Relaxed structures: Fm-3m HgF2(110) on P4mm BaTiO3(110)

1 cell of HgF2(110) on 1 of BaTiO3(110), with [1-10] along [001]; the film is strained by +3.1% and +1.5% in the plane and −3.0% along its normal. The learned potential PET-MAD placed the film on the substrate, for up to three pairs of terminations. DFT then relaxed up to 6 Å on each side of the interface, with the rest of the substrate held and the rest of the film rigid, and the same atoms of each slab alone.

The interface (7 Ba, 24 F, 12 Hg, 21 O and 7 Ti atoms), relaxed in r2SCAN+rVV10:
71
Lattice="4.0379 0 0 0 5.6231 0 0 0 56" pbc="T T F"
O 1.973 1.396 6.855
Ba 4.036 5.618 7.877
O 3.964 2.929 8.038
Ti 2.059 2.592 8.119
O 1.956 4.353 9.362
O 1.985 1.456 9.526
Ti 2.103 5.542 10.832
O 3.947 5.612 10.83
Ba 0.016 2.79 10.875
O 1.974 1.406 12.258
O 1.974 4.217 12.258
Ba 0.013 0 13.664
Ti 2.087 2.812 13.664
O 3.953 2.812 13.664
O 1.974 1.406 15.069
O 1.974 4.217 15.069
Ti 2.087 0 16.475
O 3.953 0 16.475
Ba 0.013 2.812 16.475
O 1.974 1.406 17.881
O 1.974 4.217 17.881
Ba 0.013 0 19.287
Ti 2.087 2.812 19.287
O 3.953 2.812 19.287
O 1.972 1.425 20.68
O 1.973 4.225 20.688
O 3.934 0.001 22.104
Ba 0.024 2.8 22.065
Ti 2.111 5.59 22.128
O 1.96 1.405 23.495
O 1.95 4.256 23.498
Ti 2.134 2.769 24.774
O 3.935 2.836 24.797
Ba 4.031 5.591 25.247
O 1.961 1.438 26.184
F 1.966 4.138 26.236
Hg 1.962 2.123 28.035
F 3.986 0.302 28.089
F 1.962 3.363 29.731
Hg 3.982 4.998 29.969
F 1.963 0.686 30.104
F 3.982 3.647 31.686
F 3.983 0.832 31.948
Hg 1.964 2.136 31.867
F 1.966 0.727 33.73
F 1.966 3.538 33.73
Hg 3.985 4.944 33.73
F 3.985 0.727 35.63
Hg 1.966 2.133 35.63
F 3.985 3.538 35.63
F 1.966 0.727 37.53
F 1.966 3.538 37.53
Hg 3.985 4.944 37.53
F 3.985 0.727 39.43
Hg 1.966 2.133 39.43
F 3.985 3.538 39.43
F 1.966 0.727 41.329
F 1.966 3.538 41.329
Hg 3.985 4.944 41.329
F 3.985 0.727 43.229
Hg 1.966 2.133 43.229
F 3.985 3.538 43.229
F 2.063 0.704 45.124
F 1.869 3.55 45.121
Hg 3.986 4.94 45.126
F 0.183 0.79 47.016
F 3.748 3.474 47.021
Hg 1.968 2.129 47.099
Hg 3.983 4.942 48.978
F 2.417 0.641 49.093
F 1.516 3.62 49.089

The strained slab of Fm-3m HgF2(110) alone (24 F and 12 Hg atoms), relaxed in r2SCAN+rVV10:
36
Lattice="4.0379 0 0 0 5.6231 0 0 0 34.56" pbc="T T F"
F 0.393 0.826 6.716
F 3.53 3.454 6.715
Hg 1.962 2.14 6.826
Hg 3.983 4.952 8.691
F 2.194 0.674 8.752
F 1.732 3.602 8.753
F 0.048 0.754 10.633
Hg 1.965 2.142 10.645
F 3.88 3.532 10.634
F 1.966 0.737 12.528
F 1.966 3.548 12.528
Hg 3.985 4.954 12.528
F 3.985 0.737 14.428
Hg 1.966 2.143 14.428
F 3.985 3.548 14.428
F 1.966 0.737 16.328
F 1.966 3.548 16.328
Hg 3.985 4.954 16.328
F 3.985 0.737 18.228
Hg 1.966 2.143 18.228
F 3.985 3.548 18.228
F 1.966 0.737 20.128
F 1.966 3.548 20.128
Hg 3.985 4.954 20.128
F 3.985 0.737 22.028
Hg 1.966 2.143 22.028
F 3.985 3.548 22.028
F 2.064 0.714 23.923
F 1.869 3.56 23.92
Hg 3.986 4.95 23.924
F 0.184 0.8 25.815
F 3.749 3.484 25.819
Hg 1.968 2.139 25.897
Hg 3.983 4.952 27.776
F 2.417 0.651 27.891
F 1.516 3.63 27.887
